Relaxed structures from a DFT study of CHC adsorbed on Si-terminated CoSi2(111)

They can include metastable forms and reference structures, such as a clean host or a free molecule. Learned potentials proposed many of the starting structures, and made any amorphous part.

A slab (C2Co36HSi72), relaxed in rev-vdW-DF2 with the first 54 atoms held:
111
Lattice="11.3475 0 0 -5.6737 9.8272 0 0 0 27.5" pbc="T T F"
Si 0 2.184 6
Si 3.783 2.184 6
Si 7.565 2.184 6
Si -1.891 5.46 6
Si 1.891 5.46 6
Si 5.674 5.46 6
Si -3.782 8.735 6
Si 0 8.735 6
Si 3.783 8.735 6
Co 1.891 1.092 6.772
Co 5.674 1.092 6.772
Co 9.456 1.092 6.772
Co 0 4.368 6.772
Co 3.783 4.368 6.772
Co 7.565 4.368 6.772
Co -1.891 7.643 6.772
Co 1.891 7.643 6.772
Co 5.674 7.643 6.772
Si 0 0 7.544
Si 3.783 0 7.544
Si 7.565 0 7.544
Si -1.891 3.276 7.544
Si 1.891 3.276 7.544
Si 5.674 3.276 7.544
Si -3.783 6.552 7.544
Si 0 6.552 7.544
Si 3.783 6.552 7.544
Si 1.891 1.092 9.088
Si 5.674 1.092 9.088
Si 9.456 1.092 9.088
Si 0 4.368 9.088
Si 3.783 4.368 9.088
Si 7.565 4.368 9.088
Si -1.891 7.643 9.088
Si 1.891 7.643 9.088
Si 5.674 7.643 9.088
Co 0 0 9.861
Co 3.783 0 9.861
Co 7.565 0 9.861
Co -1.891 3.276 9.861
Co 1.891 3.276 9.861
Co 5.674 3.276 9.861
Co -3.783 6.552 9.861
Co 0 6.552 9.861
Co 3.783 6.552 9.861
Si 0 2.184 10.633
Si 3.783 2.184 10.633
Si 7.565 2.184 10.633
Si -1.891 5.46 10.633
Si 1.891 5.46 10.633
Si 5.674 5.46 10.633
Si -3.782 8.735 10.633
Si 0 8.735 10.633
Si 3.783 8.735 10.633
Si -1.855 3.254 12.192
Si 1.921 3.254 12.194
Si 5.692 3.255 12.196
Si -3.756 6.545 12.196
Si 0.025 6.532 12.189
Si 3.813 6.534 12.188
Si -5.64 9.812 12.194
Si -1.867 9.813 12.186
Si 1.92 9.815 12.189
Co 0.032 2.165 12.943
Co 7.596 2.173 12.931
Co -1.867 5.438 12.931
Co 1.918 5.444 12.927
Co 5.699 5.444 12.94
Co 0.023 8.722 12.928
Co 3.809 8.719 12.927
Co 3.796 2.16 12.961
Co -3.756 8.735 12.961
Si 5.696 1.078 13.699
Si 9.479 1.077 13.714
Si 0.025 4.355 13.714
Si 3.801 4.351 13.716
Si 7.586 4.355 13.715
Si -1.868 7.63 13.698
Si 1.915 7.629 13.697
Si 5.697 7.635 13.716
Si 1.906 1.083 13.773
Si 7.581 2.168 15.244
Si -1.87 5.452 15.244
Si 1.914 5.454 15.232
Si 0.06 8.7 15.227
Si 3.798 8.718 15.232
Si 3.794 2.145 15.282
Si 0.016 2.174 15.256
Si 5.694 5.447 15.258
Si -3.744 8.744 15.282
Co 5.694 1.063 15.989
Co 9.473 1.087 16.023
Co 3.805 4.345 16.019
Co 0.012 4.354 16.023
Co 7.588 4.354 16.022
Co -1.857 7.639 15.988
Co 1.929 7.621 16.006
Co 5.705 7.634 16.019
Co 1.871 1.104 16.177
Si -1.887 3.273 16.701
Si 5.696 3.256 16.68
Si 1.902 3.359 16.692
Si -3.755 6.541 16.68
Si 0.022 6.543 16.684
Si 3.807 6.537 16.702
Si 1.909 9.811 16.684
Si 5.606 9.776 16.692
Si -1.776 9.759 16.809
C 2.383 0.802 17.886
C 3.252 0.296 18.675
H 3.654 0.057 19.648

A slab (C2Co36HSi72), relaxed in rev-vdW-DF2 with the first 54 atoms held:
111
Lattice="11.3475 0 0 -5.6737 9.8272 0 0 0 27.5" pbc="T T F"
Si 0 2.184 6
Si 3.783 2.184 6
Si 7.565 2.184 6
Si -1.891 5.46 6
Si 1.891 5.46 6
Si 5.674 5.46 6
Si -3.782 8.735 6
Si 0 8.735 6
Si 3.783 8.735 6
Co 1.891 1.092 6.772
Co 5.674 1.092 6.772
Co 9.456 1.092 6.772
Co 0 4.368 6.772
Co 3.783 4.368 6.772
Co 7.565 4.368 6.772
Co -1.891 7.643 6.772
Co 1.891 7.643 6.772
Co 5.674 7.643 6.772
Si 0 0 7.544
Si 3.783 0 7.544
Si 7.565 0 7.544
Si -1.891 3.276 7.544
Si 1.891 3.276 7.544
Si 5.674 3.276 7.544
Si -3.783 6.552 7.544
Si 0 6.552 7.544
Si 3.783 6.552 7.544
Si 1.891 1.092 9.088
Si 5.674 1.092 9.088
Si 9.456 1.092 9.088
Si 0 4.368 9.088
Si 3.783 4.368 9.088
Si 7.565 4.368 9.088
Si -1.891 7.643 9.088
Si 1.891 7.643 9.088
Si 5.674 7.643 9.088
Co 0 0 9.861
Co 3.783 0 9.861
Co 7.565 0 9.861
Co -1.891 3.276 9.861
Co 1.891 3.276 9.861
Co 5.674 3.276 9.861
Co -3.783 6.552 9.861
Co 0 6.552 9.861
Co 3.783 6.552 9.861
Si 0 2.184 10.633
Si 3.783 2.184 10.633
Si 7.565 2.184 10.633
Si -1.891 5.46 10.633
Si 1.891 5.46 10.633
Si 5.674 5.46 10.633
Si -3.782 8.735 10.633
Si 0 8.735 10.633
Si 3.783 8.735 10.633
Si 0.009 0.009 12.186
Si 9.468 3.24 12.191
Si 1.951 3.278 12.203
Si 5.705 3.252 12.19
Si -3.77 6.534 12.179
Si 0.023 6.539 12.177
Si 3.801 6.551 12.194
Si -1.869 9.812 12.183
Si 1.902 9.804 12.174
Co 0.042 2.199 12.925
Co -1.875 5.425 12.923
Co 5.691 5.445 12.932
Co -3.79 8.733 12.917
Co 3.797 8.743 12.938
Co 7.573 2.141 12.967
Co 3.841 2.153 12.978
Co 1.915 5.473 12.965
Co 0.012 8.72 12.959
Si -1.918 7.614 13.633
Si 1.915 1.087 13.706
Si 9.498 1.101 13.713
Si 7.567 4.34 13.699
Si 0.022 4.38 13.72
Si 3.797 4.357 13.716
Si 5.67 7.634 13.709
Si 1.914 7.66 13.748
Si 5.708 1.044 13.799
Si 0.078 2.251 15.225
Si -1.943 5.418 15.214
Si 5.68 5.449 15.244
Si -0.087 8.623 15.212
Si -3.814 8.735 15.213
Si 3.799 8.78 15.243
Si 3.881 2.11 15.303
Si 7.573 2.14 15.272
Si 1.907 5.518 15.294
Co -1.979 7.589 15.906
Co 1.927 1.114 16.013
Co 9.605 1.17 16.021
Co 3.799 4.328 16.007
Co 7.541 4.308 16.011
Co 0.024 4.435 16.042
Co 5.653 7.654 16.019
Co 1.931 7.732 16.103
Co 5.747 0.88 16.208
Si 0.085 -0.001 16.673
Si 5.667 3.211 16.703
Si -1.853 3.348 16.66
Si 1.897 3.296 16.685
Si 3.813 6.506 16.652
Si 7.522 6.518 16.674
Si -1.977 9.736 16.699
Si -0.159 6.541 16.815
Si 7.946 0.318 17.005
C 0.83 9.062 17.142
C 0.772 7.8 17.817
H 1.259 7.653 18.785

A slab (C2Co36HSi72), relaxed in rev-vdW-DF2 with the first 54 atoms held:
111
Lattice="11.3475 0 0 -5.6737 9.8272 0 0 0 27.5" pbc="T T F"
Si 0 2.184 6
Si 3.783 2.184 6
Si 7.565 2.184 6
Si -1.891 5.46 6
Si 1.891 5.46 6
Si 5.674 5.46 6
Si -3.782 8.735 6
Si 0 8.735 6
Si 3.783 8.735 6
Co 1.891 1.092 6.772
Co 5.674 1.092 6.772
Co 9.456 1.092 6.772
Co 0 4.368 6.772
Co 3.783 4.368 6.772
Co 7.565 4.368 6.772
Co -1.891 7.643 6.772
Co 1.891 7.643 6.772
Co 5.674 7.643 6.772
Si 0 0 7.544
Si 3.783 0 7.544
Si 7.565 0 7.544
Si -1.891 3.276 7.544
Si 1.891 3.276 7.544
Si 5.674 3.276 7.544
Si -3.783 6.552 7.544
Si 0 6.552 7.544
Si 3.783 6.552 7.544
Si 1.891 1.092 9.088
Si 5.674 1.092 9.088
Si 9.456 1.092 9.088
Si 0 4.368 9.088
Si 3.783 4.368 9.088
Si 7.565 4.368 9.088
Si -1.891 7.643 9.088
Si 1.891 7.643 9.088
Si 5.674 7.643 9.088
Co 0 0 9.861
Co 3.783 0 9.861
Co 7.565 0 9.861
Co -1.891 3.276 9.861
Co 1.891 3.276 9.861
Co 5.674 3.276 9.861
Co -3.783 6.552 9.861
Co 0 6.552 9.861
Co 3.783 6.552 9.861
Si 0 2.184 10.633
Si 3.783 2.184 10.633
Si 7.565 2.184 10.633
Si -1.891 5.46 10.633
Si 1.891 5.46 10.633
Si 5.674 5.46 10.633
Si -3.782 8.735 10.633
Si 0 8.735 10.633
Si 3.783 8.735 10.633
Si -1.868 3.254 12.195
Si 1.925 3.252 12.195
Si 5.701 3.251 12.195
Si -3.748 6.534 12.185
Si 3.806 6.53 12.188
Si 0.031 6.551 12.195
Si -5.644 9.816 12.19
Si -1.859 9.813 12.185
Si 1.917 9.816 12.185
Co 0.027 2.169 12.937
Co -1.86 5.444 12.934
Co 1.916 5.44 12.936
Co 5.7 5.445 12.923
Co -3.751 8.722 12.931
Co 3.805 8.719 12.924
Co 3.814 2.159 12.957
Co 7.586 2.165 12.951
Co 0.029 8.743 12.967
Si 1.912 1.075 13.722
Si 9.475 1.073 13.715
Si 3.805 4.349 13.708
Si 0.022 4.353 13.718
Si 7.588 4.356 13.708
Si -1.867 7.636 13.706
Si 1.913 7.631 13.702
Si 5.691 7.631 13.689
Si 5.695 1.091 13.778
Si -1.862 5.452 15.247
Si 5.692 5.456 15.225
Si -3.798 8.7 15.224
Si 3.822 8.707 15.224
Si 3.794 2.14 15.274
Si 0.018 2.157 15.252
Si 7.589 2.155 15.267
Si 1.904 5.454 15.251
Si 0.022 8.746 15.274
Co 1.901 1.062 16.034
Co 9.47 1.061 16.022
Co 0.017 4.345 16.026
Co 3.783 4.341 16.008
Co 7.606 4.356 16.01
Co -1.881 7.641 16
Co 1.906 7.646 15.997
Co 5.685 7.617 16
Co 5.693 1.139 16.154
Si -1.874 3.248 16.691
Si 1.895 3.263 16.696
Si 5.699 3.398 16.651
Si -3.775 6.539 16.678
Si 0.01 6.539 16.671
Si 3.784 6.53 16.677
Si 5.675 9.8 16.687
Si -2.018 9.752 16.843
Si 1.984 9.759 16.806
C 5.08 0.37 17.837
C 6.374 0.605 18.097
H 6.754 1.212 18.929

A slab (C2Co36HSi72), relaxed in rev-vdW-DF2 with the first 54 atoms held:
111
Lattice="11.3475 0 0 -5.6737 9.8272 0 0 0 27.5" pbc="T T F"
Si 0 2.184 6
Si 3.783 2.184 6
Si 7.565 2.184 6
Si -1.891 5.46 6
Si 1.891 5.46 6
Si 5.674 5.46 6
Si -3.782 8.735 6
Si 0 8.735 6
Si 3.783 8.735 6
Co 1.891 1.092 6.772
Co 5.674 1.092 6.772
Co 9.456 1.092 6.772
Co 0 4.368 6.772
Co 3.783 4.368 6.772
Co 7.565 4.368 6.772
Co -1.891 7.643 6.772
Co 1.891 7.643 6.772
Co 5.674 7.643 6.772
Si 0 0 7.544
Si 3.783 0 7.544
Si 7.565 0 7.544
Si -1.891 3.276 7.544
Si 1.891 3.276 7.544
Si 5.674 3.276 7.544
Si -3.783 6.552 7.544
Si 0 6.552 7.544
Si 3.783 6.552 7.544
Si 1.891 1.092 9.088
Si 5.674 1.092 9.088
Si 9.456 1.092 9.088
Si 0 4.368 9.088
Si 3.783 4.368 9.088
Si 7.565 4.368 9.088
Si -1.891 7.643 9.088
Si 1.891 7.643 9.088
Si 5.674 7.643 9.088
Co 0 0 9.861
Co 3.783 0 9.861
Co 7.565 0 9.861
Co -1.891 3.276 9.861
Co 1.891 3.276 9.861
Co 5.674 3.276 9.861
Co -3.783 6.552 9.861
Co 0 6.552 9.861
Co 3.783 6.552 9.861
Si 0 2.184 10.633
Si 3.783 2.184 10.633
Si 7.565 2.184 10.633
Si -1.891 5.46 10.633
Si 1.891 5.46 10.633
Si 5.674 5.46 10.633
Si -3.782 8.735 10.633
Si 0 8.735 10.633
Si 3.783 8.735 10.633
Si -1.856 3.273 12.196
Si 1.917 3.256 12.19
Si 5.711 3.26 12.187
Si -3.746 6.541 12.195
Si 0.024 6.538 12.185
Si 3.809 6.541 12.187
Si -5.641 9.809 12.196
Si -1.865 9.808 12.186
Si 1.906 9.805 12.196
Co 0.028 2.17 12.937
Co 3.814 2.168 12.926
Co 7.6 2.172 12.934
Co 1.912 5.447 12.927
Co 5.699 5.448 12.924
Co 3.806 8.725 12.936
Co -1.859 5.458 12.956
Co -3.751 8.721 12.953
Co 0.006 8.713 12.967
Si 1.92 1.084 13.717
Si 5.699 1.082 13.7
Si 9.482 1.083 13.718
Si 0.025 4.359 13.723
Si 3.807 4.356 13.691
Si 7.592 4.361 13.708
Si 1.908 7.63 13.704
Si 5.695 7.634 13.71
Si -1.879 7.628 13.778
Si 3.807 2.2 15.227
Si 1.949 5.433 15.221
Si 5.689 5.445 15.226
Si 3.797 8.731 15.249
Si 0.036 2.18 15.253
Si 7.586 2.165 15.252
Si -1.84 5.462 15.275
Si -3.749 8.739 15.269
Si 0.001 8.718 15.273
Co 1.932 1.089 16.024
Co 5.685 1.075 15.994
Co 9.489 1.087 16.026
Co 0.039 4.362 16.034
Co 3.818 4.361 16.001
Co 7.605 4.35 16.008
Co 1.906 7.624 15.997
Co 5.684 7.654 16.013
Co -1.922 7.609 16.156
Si 0.029 0.007 16.697
Si -1.865 3.265 16.692
Si 1.928 3.27 16.689
Si 5.704 3.266 16.676
Si 3.803 6.543 16.679
Si 7.464 6.484 16.655
Si 1.912 9.818 16.671
Si 3.815 0.096 16.811
Si 0.144 6.453 16.841
C -0.948 7.469 17.838
C -1.794 8.476 18.1
H -2.504 8.506 18.937
